Relaxed crystal structures

RbPO2F2 (Pnma), relaxed in r2SCAN:
{"group": "Pnma", "cell": {"a": 7.9, "b": 6.6, "c": 7.695}, "sites": [["Rb", "4c", 0.1336, 0.25, 0.1419], ["P", "4c", 0.1181, 0.25, 0.6823], ["O", "8d", 0.1173, 0.0542, 0.7748], ["F", "4c", 0.2695, 0.25, 0.5493], ["F", "4c", 0.4723, 0.25, 0.957]]}

KPO2F2 (Pnma), relaxed in r2SCAN:
{"group": "Pnma", "cell": {"a": 7.828, "b": 6.196, "c": 7.632}, "sites": [["K", "4c", 0.1466, 0.25, 0.1394], ["P", "4c", 0.0981, 0.25, 0.6911], ["O", "8d", 0.102, 0.0413, 0.7842], ["F", "4c", 0.2433, 0.25, 0.5492], ["F", "4c", 0.4434, 0.25, 0.9404]]}

SrGe(PO4)2 (C2/m), relaxed in r2SCAN:
{"group": "C2/m", "cell": {"a": 7.85, "b": 5.091, "c": 7.35, "beta": 94.3}, "sites": [["Sr", "2a", 0, 0, 0], ["Ge", "2c", 0, 0, 0.5], ["P", "4i", 0.3681, 0, 0.707], ["O", "4i", 0.2323, 0, 0.5477], ["O", "4i", 0.3088, 0, 0.8971], ["O", "8j", 0.0182, 0.2522, 0.3128]]}

RbPO2F2 (Pnma), relaxed in PBEsol:
{"group": "Pnma", "cell": {"a": 8.346, "b": 6.366, "c": 7.87}, "sites": [["Rb", "4c", 0.1503, 0.25, 0.1437], ["P", "4c", 0.0956, 0.25, 0.6955], ["O", "8d", 0.1011, 0.0453, 0.7859], ["F", "4c", 0.2302, 0.25, 0.5532], ["F", "4c", 0.4467, 0.25, 0.9297]]}

CsPO2F2 (Pnma), relaxed in r2SCAN:
{"group": "Pnma", "cell": {"a": 8.303, "b": 6.898, "c": 7.993}, "sites": [["Cs", "4c", 0.1323, 0.25, 0.1433], ["P", "4c", 0.1199, 0.25, 0.6802], ["O", "8d", 0.1193, 0.0625, 0.7689], ["F", "4c", 0.2641, 0.25, 0.5515], ["F", "4c", 0.4809, 0.25, 0.9538]]}

NdPO4 (P6222), relaxed in r2SCAN:
{"group": "P6_222", "cell": {"a": 7.126, "c": 6.353}, "sites": [["Nd", "3c", 0.5, 0, 0], ["P", "3d", 0.5, 0, 0.5], ["O", "12k", 0.137, 0.4464, 0.3151]]}

CaGe(PO4)2 (C2/c), relaxed in r2SCAN:
{"group": "C2/c", "cell": {"a": 15.703, "b": 5.081, "c": 7.782, "beta": 116.9}, "sites": [["Ca", "4e", 0, 0.6691, 0.25], ["Ge", "4c", 0.25, 0.25, 0], ["P", "8f", 0.1422, 0.2362, 0.2559], ["O", "8f", 0.0445, 0.2782, 0.0924], ["O", "8f", 0.1429, 0.03, 0.857], ["O", "8f", 0.1611, 0.465, 0.403], ["O", "8f", 0.2258, 0.2284, 0.2071]]}

BaHf(PO4)2 (C2/m), relaxed in r2SCAN:
{"group": "C2/m", "cell": {"a": 8.548, "b": 5.308, "c": 7.885, "beta": 93.37}, "sites": [["Ba", "2a", 0, 0, 0], ["Hf", "2c", 0, 0, 0.5], ["P", "4i", 0.3633, 0, 0.7191], ["O", "4i", 0.2279, 0, 0.5834], ["O", "4i", 0.313, 0, 0.8994], ["O", "8j", 0.0354, 0.2638, 0.3112]]}

GaPO4 (C2221), relaxed in r2SCAN:
{"group": "C222_1", "cell": {"a": 6.955, "b": 6.986, "c": 6.884}, "sites": [["Ga", "4a", 0.1839, 0, 0], ["P", "4b", 0, 0.32, 0.25], ["O", "8c", 0.0261, 0.1988, 0.0662], ["O", "8c", 0.1775, 0.4465, 0.2817]]}

GaPO4 (I-4), relaxed in r2SCAN:
{"group": "I-4", "cell": {"a": 4.905, "c": 7.409}, "sites": [["Ga", "2a", 0, 0, 0], ["P", "2c", 0, 0.5, 0.25], ["O", "8g", 0.1375, 0.2799, 0.1346]]}
